Relaxed surfaces of NaCs2P3O9 (P213)

Miller indices refer to the conventional cell with roughly a = 10.2 Å. A slab's termination, or an adsorbate's site, needn't be the most stable one. Unless it was free, the lattice is the bulk crystal's, which may come from another functional.

A (100) slab (16 Cs, 8 Na, 72 O and 24 P atoms), relaxed in r2SCAN with the first 68 atoms held:
120
Lattice="10.1945 0 0 0 10.1945 0 0 0 36.9025" pbc="T T F"
Na 1.602 1.602 12.407
O 0.507 9.64 12.804
Cs 2.718 7.477 13.185
O 3.696 0.925 13.287
O 6.498 6.022 13.421
Cs 7.477 2.379 13.523
O 9.687 4.543 13.904
Na 8.593 6.699 14.301
O 5.446 9.711 14.357
O 0.925 2.482 14.502
P 4.054 0.355 14.605
P 0.355 3.8 14.859
O 7.713 8.794 14.978
O 3.098 9.687 15.348
O 1.546 4.749 15.419
O 0.554 7.096 15.395
P 6.395 9.151 15.548
O 4.614 1.546 15.554
Cs 0.108 10.086 15.794
Cs 5.205 5.205 16.011
O 9.711 3.551 16.251
P 1.298 6.141 16.257
O 6.643 0.349 16.386
O 5.652 8.196 16.41
O 8.196 5.605 16.457
O 2.615 6.498 16.827
P 5.452 1.298 16.946
P 9.151 4.742 17.2
O 6.022 2.615 17.304
O 0.349 5.581 17.448
Na 3.496 8.593 17.504
O 4.59 0.554 17.902
Cs 2.379 2.718 18.282
O 1.401 9.27 18.384
O 8.794 4.173 18.518
Cs 7.815 7.815 18.621
O 5.605 5.652 19.001
Na 6.699 3.496 19.398
O 9.846 0.483 19.454
O 4.173 7.713 19.599
P 1.043 9.84 19.702
P 4.742 6.395 19.957
O 7.579 1.401 20.075
O 1.999 0.507 20.445
O 4.543 3.098 20.493
O 3.551 5.446 20.517
P 8.897 1.043 20.645
O 0.483 8.649 20.651
Cs 4.989 0.108 20.892
Cs 10.086 4.989 21.108
O 5.581 6.643 21.348
P 3.8 4.054 21.355
O 9.64 1.999 21.507
O 8.649 9.846 21.483
O 7.096 4.59 21.554
O 2.482 3.696 21.924
P 9.84 8.897 22.043
P 6.141 5.452 22.298
O 9.27 7.579 22.401
O 4.749 4.614 22.546
Na 1.602 1.602 22.601
O 0.507 9.64 22.999
Cs 2.718 7.477 23.379
O 3.696 0.925 23.482
O 6.498 6.022 23.615
Cs 7.477 2.379 23.718
O 9.687 4.543 24.098
Na 8.593 6.699 24.496
Cs 8.634 8.308 7.603
O 1.28 9.198 8.194
O 6.995 5.766 8.78
O 5.966 8.103 8.919
O 9.873 0.555 9.301
Na 6.734 3.561 9.417
P 6.042 6.717 9.438
O 4.558 6.089 9.52
P 1.026 9.819 9.505
O 7.669 1.568 9.878
O 4.535 3.577 9.929
O 2.027 0.386 10.29
Cs 4.918 0.337 10.407
P 3.994 4.864 10.442
P 8.956 1.13 10.487
O 0.368 8.653 10.456
O 2.55 5.082 10.664
Cs 9.891 5.128 10.768
O 6.402 6.821 11.023
O 9.709 2.089 11.343
O 8.636 9.971 11.338
O 7.072 4.419 11.506
O 4.703 5.229 11.876
P 9.789 8.936 11.864
P 6.279 5.57 12.032
O 9.176 7.649 12.251
O 1.019 2.552 24.652
P 3.916 0.472 24.871
O 5.492 0.132 25.026
P 0.406 3.839 25.039
O 3.122 9.516 25.396
O 1.558 4.874 25.565
O 0.486 7.186 25.559
O 3.792 1.724 25.879
Cs 0.303 0.03 26.134
O 7.644 10.18 26.238
O 9.826 3.556 26.447
P 1.238 6.228 26.415
Cs 5.276 5.434 26.496
P 6.201 9.961 26.461
O 8.168 5.484 26.613
O 2.526 6.665 27.024
O 5.66 8.675 26.973
O 5.637 0.992 27.382
P 9.169 4.722 27.398
P 4.153 1.62 27.465
Na 3.46 8.658 27.486
O 0.322 5.652 27.602
O 4.229 3.006 27.983
O 3.2 0.669 28.123
O 8.914 4.101 28.708
Cs 1.56 3.211 29.3

A (100) slab (16 Cs, 8 Na, 72 O and 24 P atoms), relaxed in r2SCAN:
120
Lattice="10.1945 0 0 0 10.1945 0 0 0 37.1077" pbc="T T F"
Cs 3.375 8.957 7.055
O 0.75 8.886 8.023
O 5.838 5.434 8.958
O 9.81 0.513 9.326
O 4.443 7.591 9.256
P 0.854 9.648 9.29
O 2.138 0.135 9.616
Na 6.575 3.468 9.781
P 4.977 6.311 9.783
O 7.63 1.514 10.078
O 3.714 5.467 10.377
O 0.428 8.649 10.501
P 8.987 1.12 10.555
O 4.557 3.07 10.73
Cs 4.978 0.017 10.831
Cs 10.05 5.188 10.981
O 5.725 6.695 11.192
O 9.787 2.128 11.306
P 3.82 4.184 11.38
O 8.767 9.996 11.493
O 7.135 4.629 11.693
P 9.996 9.032 11.946
O 2.468 3.988 11.953
P 6.176 5.601 12.295
Na 1.662 1.823 12.513
O 9.471 7.764 12.503
O 4.751 4.843 12.556
O 0.788 9.822 12.737
Cs 2.675 7.414 13.345
O 3.728 0.999 13.351
Cs 7.593 2.354 13.649
O 6.51 6.297 13.556
O 9.719 4.708 14.008
O 5.502 9.829 14.441
Na 8.629 6.849 14.465
O 0.908 2.613 14.588
P 4.079 0.424 14.67
P 0.357 3.935 14.965
O 7.767 8.959 15.132
O 3.142 9.718 15.39
O 4.579 1.626 15.638
O 1.555 4.849 15.565
O 0.583 7.202 15.612
P 6.423 9.281 15.661
Cs 0.206 10.176 15.843
Cs 5.237 5.322 16.115
O 9.69 3.665 16.339
P 1.318 6.218 16.448
O 6.617 0.479 16.511
O 5.676 8.306 16.496
O 8.214 5.733 16.609
P 5.394 1.399 17.047
O 2.639 6.541 17.028
P 9.148 4.83 17.331
O 5.926 2.729 17.417
O 0.36 5.632 17.617
Na 3.522 8.673 17.606
O 4.53 0.642 17.989
Cs 2.369 2.877 18.403
O 1.419 9.316 18.482
O 8.776 4.219 18.625
Cs 7.825 7.975 18.705
O 5.664 5.739 19.119
O 9.834 0.534 19.491
Na 6.673 3.576 19.502
O 4.268 7.826 19.69
P 1.046 9.927 19.777
O 7.555 1.444 20.079
P 4.801 6.497 20.061
O 1.98 0.635 20.499
O 4.519 3.209 20.611
O 3.578 5.576 20.596
P 8.877 1.121 20.66
O 0.504 8.762 20.769
Cs 4.958 0.225 20.993
Cs 9.988 5.078 21.265
P 3.771 4.184 21.447
O 9.611 2.105 21.496
O 5.615 6.723 21.47
O 8.64 9.947 21.542
O 7.053 4.621 21.717
O 2.427 3.861 21.975
P 9.838 9.032 22.142
P 6.116 5.522 22.438
O 9.287 7.71 22.52
Na 1.565 1.752 22.643
O 4.693 4.732 22.666
O 0.476 9.805 23.1
Cs 2.602 7.451 23.458
O 3.684 1.2 23.552
Cs 7.519 2.317 23.762
O 6.467 6.097 23.756
O 9.407 4.725 24.371
O 0.724 2.667 24.605
Na 8.533 6.92 24.595
O 5.443 9.94 24.552
P 4.018 0.504 24.813
P 0.199 3.935 25.161
O 7.726 9.085 25.155
O 3.059 9.726 25.415
O 1.428 4.899 25.615
P 6.374 9.281 25.728
O 0.408 7.226 25.802
O 4.469 1.598 25.916
Cs 0.145 0.091 26.127
Cs 5.217 5.114 26.277
O 5.638 8.167 26.378
O 9.766 3.552 26.606
P 1.208 6.217 26.552
O 6.481 0.37 26.73
O 2.564 6.611 27.03
P 5.217 1.214 27.325
Na 3.619 8.566 27.327
O 8.057 5.232 27.491
P 9.341 4.551 27.818
O 0.384 5.611 27.782
O 5.752 2.494 27.852
O 4.357 0.337 28.15
O 9.444 3.789 29.085
Cs 6.82 3.86 30.053

A (110) slab (16 Cs, 8 Na, 72 O and 24 P atoms), relaxed in r2SCAN with the first 54 atoms held:
120
Lattice="10.1945 0 0 0 14.4172 0 0 0 30.7372" pbc="T T F"
P 1.043 0.667 12.398
O 6.498 9.617 12.465
O 9.711 5.869 12.72
O 9.27 11.577 12.708
O 9.846 1.435 12.815
O 6.022 4.463 12.802
O 1.546 7.304 12.978
Cs 2.718 10.813 13.327
P 9.84 12.762 13.387
O 1.999 0.751 13.533
Cs 4.989 0.153 13.566
Cs 2.379 3.844 13.566
Na 8.593 9.474 13.566
Cs 5.205 7.209 13.719
O 8.649 13.829 13.662
O 7.579 1.644 13.903
P 8.897 0.989 14.053
P 9.151 6.04 14.233
O 8.196 7.175 14.317
P 1.298 7.695 14.555
O 0.554 8.981 14.621
O 0.507 12.612 14.588
O 8.794 4.705 14.762
Na 6.699 3.604 14.906
O 0.349 6.457 15.001
O 2.615 7.545 15.211
O 9.64 1.055 15.339
O 4.543 2.55 15.399
O 7.713 10.476 15.526
O 5.446 11.564 15.736
Na 1.602 0 15.831
O 3.696 13.316 15.975
O 5.605 5.41 16.149
O 5.652 9.041 16.116
P 6.395 10.326 16.182
O 3.098 10.846 16.42
P 4.054 11.981 16.504
P 3.8 2.616 16.684
O 2.482 1.96 16.834
Cs 0.108 10.813 17.018
O 3.551 4.193 17.076
O 7.096 2.854 17.204
Cs 10.086 3.451 17.171
Na 3.496 8.548 17.171
Cs 7.477 14.178 17.171
P 4.742 5.26 17.351
Cs 7.815 7.209 17.41
O 6.643 10.718 17.759
O 4.749 2.17 17.922
O 0.925 13.558 17.935
O 4.173 6.444 18.029
O 4.614 12.152 18.017
P 6.141 2.938 18.339
O 1.401 8.404 18.272
Cs 6.11 7.434 8.071
O 7.73 3.456 8.285
O 5.375 4.334 8.523
O 3.832 9.143 8.494
O 3.555 5.971 8.792
O 5.783 1.854 8.903
P 6.438 3.184 8.949
O 6.18 12.681 8.898
O 3.056 3.484 9.265
P 3.98 4.644 9.3
Na 2.197 7.583 9.315
O 3.963 11.507 9.449
P 3.56 9.982 9.691
Cs 0.09 3.7 9.791
O 6.839 9.647 9.902
P 5.156 12.495 9.944
Na 3.702 1.347 10.023
Cs 9.568 10.696 9.95
O 2.171 9.89 10.237
Cs 7.72 0.292 10.437
O 6.675 3.577 10.535
O 4.526 13.676 10.601
O 0.917 6.403 10.726
O 4.546 4.86 10.814
O 4.524 9.536 10.922
O 1.409 1.193 11.059
P 6.071 10.031 11.116
O 5.801 11.627 11.169
P 5.485 3.777 11.609
O 4.704 2.516 11.772
O 9.691 8.274 11.775
P 0.322 7.055 11.926
O 0.48 13.575 12.223
O 5.577 4.446 18.515
P 5.419 10.966 18.811
O 9.801 1.088 18.966
O 4.594 9.748 18.962
P 0.388 14.245 19.128
O 0.704 6.394 19.568
P 0.974 7.991 19.621
O 6.506 2.411 19.678
O 9.621 8.486 19.815
O 9.643 13.162 19.923
O 6.014 11.619 20.011
O 9.623 4.345 20.136
O 1.578 0.027 20.202
Cs 2.623 3.312 20.3
O 7.269 8.131 20.5
Na 8.799 2.257 20.714
P 0.059 5.526 20.793
Cs 4.47 7.325 20.787
O 1.741 8.374 20.835
Cs 5.187 14.322 20.946
P 8.657 8.039 21.046
O 9.06 6.514 21.288
Na 7.294 10.438 21.422
P 9.078 13.378 21.437
O 8.154 0.12 21.472
P 1.341 0.421 21.788
O 0.686 1.75 21.834
O 1.083 5.34 21.839
O 8.652 12.05 21.945
O 8.929 8.878 22.243
O 0.278 13.687 22.215
O 2.633 0.148 22.452
Cs 1.013 10.587 22.666

A (201) slab (24 Cs, 12 Na, 108 O and 36 P atoms), relaxed in r2SCAN with the first 116 atoms held:
180
Lattice="10.1945 0 0 0 22.7956 0 0 0 33.2833" pbc="T T F"
O 0.507 3.169 12.483
P 5.452 16.651 12.456
Na 8.593 22.665 12.506
O 1.546 20.42 12.634
O 1.401 14.02 12.749
O 9.711 18.977 12.843
O 3.551 9.646 12.946
P 4.742 10.746 12.87
O 4.59 15.559 12.979
Na 1.602 5.275 13.091
P 3.8 8.026 13.073
O 4.173 12.084 13.139
Cs 10.086 8.973 13.271
O 2.482 7.452 13.423
O 6.022 17.67 13.365
Cs 5.205 20.564 13.367
O 7.096 8.417 13.491
O 3.696 4.276 13.576
O 0.554 22.531 13.662
O 5.446 2.539 13.903
O 8.196 20.722 13.945
O 7.713 1.44 14.048
P 1.298 21.29 14.006
O 5.581 10.345 14.225
P 1.043 13.94 14.182
P 9.151 19.618 14.224
O 9.846 14.801 14.335
Cs 2.379 17.324 14.286
Cs 7.477 5.472 14.438
O 4.749 7.995 14.389
P 4.054 3.177 14.5
P 6.141 8.855 14.542
O 0.483 12.451 14.499
P 6.395 1.505 14.718
O 2.615 21.356 14.676
O 3.098 2.074 14.779
O 0.349 20.257 14.821
O 5.652 0.265 15.062
O 8.794 18.519 15.148
O 1.999 14.379 15.233
O 7.579 15.344 15.301
Cs 0.108 2.231 15.357
O 0.925 5.126 15.359
Cs 4.989 13.822 15.454
O 9.27 10.712 15.585
Na 6.699 17.52 15.633
O 9.687 7.237 15.746
P 8.897 14.769 15.651
O 8.649 13.149 15.778
O 4.614 3.818 15.881
P 9.84 12.05 15.855
O 6.498 8.776 15.975
O 6.643 2.375 16.09
Na 3.496 0.131 16.218
O 5.605 19.626 16.242
P 0.355 6.145 16.268
Cs 2.718 10.182 16.414
O 4.543 16.675 16.434
O 9.64 15.238 16.85
Cs 7.815 21.732 16.869
P 5.452 2.974 17.015
O 0.507 12.288 17.042
Na 8.593 8.987 17.065
O 1.546 6.743 17.193
O 1.401 0.343 17.308
O 9.711 5.3 17.402
P 4.742 19.864 17.429
O 4.59 1.882 17.538
O 3.551 18.764 17.505
P 3.8 17.145 17.632
Na 1.602 14.394 17.651
O 4.173 21.202 17.698
Cs 10.086 18.091 17.83
O 6.022 3.992 17.925
Cs 5.205 6.887 17.926
O 2.482 16.57 17.982
O 3.696 13.394 18.135
O 7.096 17.535 18.05
O 0.554 8.853 18.222
O 8.196 7.044 18.504
O 5.446 11.657 18.462
P 1.298 7.613 18.565
O 7.713 10.558 18.607
P 1.043 0.263 18.742
Cs 2.379 3.647 18.845
P 9.151 5.941 18.783
O 5.581 19.463 18.785
O 9.846 1.124 18.894
O 4.749 17.113 18.948
Cs 7.477 14.59 18.997
P 4.054 12.296 19.059
P 6.141 17.973 19.101
O 0.483 21.569 19.058
O 2.615 7.678 19.235
P 6.395 10.623 19.277
O 3.098 11.192 19.338
O 0.349 6.58 19.38
O 5.652 9.383 19.621
O 8.794 4.842 19.707
O 1.999 0.702 19.792
O 7.579 1.667 19.861
Cs 0.108 11.349 19.916
O 0.925 14.244 19.918
Cs 4.989 0.145 20.013
O 9.27 19.83 20.144
P 8.897 1.092 20.21
Na 6.699 3.843 20.192
O 9.687 16.355 20.305
O 8.649 22.268 20.337
O 4.614 12.936 20.44
P 9.84 21.168 20.414
O 6.498 17.894 20.534
O 6.643 11.493 20.649
O 5.605 5.949 20.801
Na 3.496 9.249 20.777
P 0.355 15.263 20.827
O 1.477 4.812 8.287
O 4.072 17.898 8.879
O 5.746 16.115 9.386
P 1.046 4.77 9.683
O 7.982 15.042 9.771
P 4.298 16.779 9.797
Cs 7.582 18.675 9.778
O 9.916 5.735 9.891
O 0.324 3.318 9.981
O 3.34 15.678 10.085
P 6.599 15.104 10.304
Cs 0.522 15.892 10.359
Cs 4.85 4.973 10.519
O 5.844 13.869 10.637
O 2.004 5.037 10.798
O 7.659 6.415 10.79
O 0.88 18.802 10.789
O 9.057 1.677 11.198
P 8.946 5.749 11.154
O 9.632 20.909 11.206
P 9.735 2.983 11.348
Na 6.542 8.344 11.259
O 4.726 17.451 11.257
O 8.608 4.164 11.364
O 5.639 10.508 11.709
Na 3.701 13.886 11.675
O 6.72 16.015 11.667
P 0.329 19.827 11.698
Cs 2.433 1.223 11.79
O 4.573 7.541 11.904
O 9.643 6.232 12.385
Cs 7.771 12.669 12.477
Cs 2.674 19.245 20.806
O 4.546 2.886 20.898
O 9.67 1.578 21.379
Cs 7.53 7.895 21.493
P 5.426 12.087 21.586
O 1.622 15.899 21.616
Na 8.799 18.028 21.609
O 0.542 21.406 21.575
O 3.511 4.954 21.919
P 4.637 6.135 21.935
Na 1.445 0.775 22.025
O 9.823 14.463 22.026
P 3.848 3.369 22.129
O 3.96 7.442 22.085
O 4.535 11.004 22.077
O 2.561 2.704 22.493
O 7.101 4.081 22.485
O 5.977 13.112 22.495
O 0.747 18.044 22.646
Cs 9.948 4.146 22.764
Cs 5.619 16.022 22.925
P 1.502 16.81 22.979
O 8.437 16.236 23.199
O 5.421 5.8 23.303
O 4.819 3.383 23.392
Cs 2.485 13.239 23.505
P 9.396 15.135 23.487
O 2.884 16.872 23.512
P 6.143 4.348 23.6
O 0.649 15.799 23.897
O 9.169 14.016 24.404
O 6.574 4.307 24.997
